Relaxed structures: AlAs0.875P0.125/In0.875Ga0.125P on AlAs(001)

Each layer is strained to the substrate's lattice, and an alloy is one quasirandom cell.

Bulk In0.875Ga0.125P, strained in its (001) plane (In0.875Ga0.125P), relaxed in r2SCAN+rVV10:
{"group": "C2", "cell": {"a": 11.33, "b": 11.33, "c": 12.006, "beta": 90.0}, "sites": [["Ga", "4c", 0.1225, 0.6249, 0.3776], ["In", "4c", 0.1225, 0.6246, 0.8725], ["In", "4c", 0.1245, 0.3776, 0.1272], ["In", "4c", 0.1247, 0.8727, 0.6225], ["In", "4c", 0.1253, 0.8727, 0.1278], ["In", "4c", 0.1255, 0.3772, 0.6225], ["In", "4c", 0.1276, 0.1245, 0.3775], ["In", "4c", 0.1277, 0.1255, 0.8724], ["P", "2a", 0, 0.2513, 0], ["P", "2a", 0, 0.7499, 0], ["P", "2b", 0, 0.2496, 0.5], ["P", "2b", 0, 0.738, 0.5], ["P", "4c", 0.0006, 0.9996, 0.2523], ["P", "4c", 0.006, 0.5062, 0.2582], ["P", "4c", 0.2427, 0.7446, 0.2604], ["P", "4c", 0.2437, 0.506, 0.4922], ["P", "4c", 0.2492, 0.4994, 0.9979], ["P", "4c", 0.2499, 0.2499, 0.2501]]}

A superlattice of the two layers (24 Al, 21 As, 3 Ga, 21 In and 27 P atoms), relaxed in r2SCAN:
96
Lattice="8.0115 0 0 0 8.0115 0 0 0 34.8536" pbc="T T T"
Al 0.001 0.007 0.653
Al 4.006 0.004 0.695
Al 4.045 4.003 0.746
Al 7.973 4.002 0.726
As 1.991 0.005 2.088
As 6.021 0.006 2.085
As 1.997 4.003 2.104
P 6.015 4.002 2.101
Al 1.996 2.003 3.509
Al 6.017 2.043 3.47
Al 1.998 6.01 3.498
Al 6.014 5.971 3.458
As 4.016 2.008 4.894
As 8.003 2.008 4.919
As 4.016 6.005 4.887
As 8.002 6.004 4.898
Al 0 4.017 6.327
Al 4.007 4.008 6.31
Al 4.013 8.01 6.301
Al 8.005 8.001 6.319
As 2.01 4.016 7.731
As 6.002 4.016 7.732
As 2.011 8.001 7.727
As 6.001 8.001 7.728
Al 2.003 2.006 9.129
Al 6.009 2 9.121
Al 2.044 6.005 9.167
Al 5.969 6.011 9.158
As 4.012 2.007 10.529
As 8.005 2.001 10.543
P 4.013 6.003 10.525
As 8.006 6.011 10.539
Al 4.047 4.049 11.904
Al 4.009 7.967 11.883
Al 7.968 4.01 11.953
Al 8.008 8.008 11.959
As 2.017 4.015 13.29
P 5.992 4.016 13.293
As 2.036 8.002 13.335
As 5.975 8.002 13.34
Al 2.037 2.025 14.715
Al 5.972 2.067 14.679
Al 5.984 5.945 14.701
Al 2.026 5.985 14.735
As 8.002 2.013 16.026
As 8.003 5.997 16.057
As 4.013 2.11 16.154
As 4.012 5.902 16.164
In 4.012 0.005 17.684
In 8.004 0.01 17.67
In 0.003 3.994 17.691
Ga 4.002 4.001 17.708
P 2.098 3.992 19.124
P 5.913 3.999 19.108
P 1.997 0.015 19.196
P 6.013 0.007 19.199
In 2.019 2.02 20.728
In 5.993 2.025 20.696
In 2.016 5.993 20.679
In 5.993 5.987 20.675
P 7.991 2.011 22.239
P 4.008 6.008 22.214
P 8.007 5.998 22.193
P 4.027 2.002 22.264
In 4.031 4.027 23.76
In 7.985 4.026 23.758
In 4.029 7.989 23.764
In 7.983 7.989 23.763
P 2.003 4.006 25.234
P 2.011 0 25.259
P 6.007 4.105 25.335
P 5.993 7.907 25.36
In 2.028 2.019 26.766
In 5.989 2.015 26.767
In 2.023 5.993 26.766
Ga 5.991 5.989 26.77
P 7.913 6.009 28.147
P 0.004 1.996 28.244
P 4.102 5.917 28.236
P 4.008 2.098 28.334
Ga 4.029 4.029 29.702
In 7.995 4.029 29.711
In 4.021 7.988 29.717
In 7.996 7.983 29.721
P 2.108 4.034 31.106
P 5.908 4.013 31.145
P 2.004 7.993 31.231
P 6.007 8.008 31.252
In 2.027 2.045 32.69
In 5.987 2.033 32.717
In 2.023 5.973 32.731
In 5.99 5.982 32.727
P 0.004 2.035 34.235
P 4.003 2.019 34.282
P 4.012 5.994 34.301
P 8.008 5.98 34.257
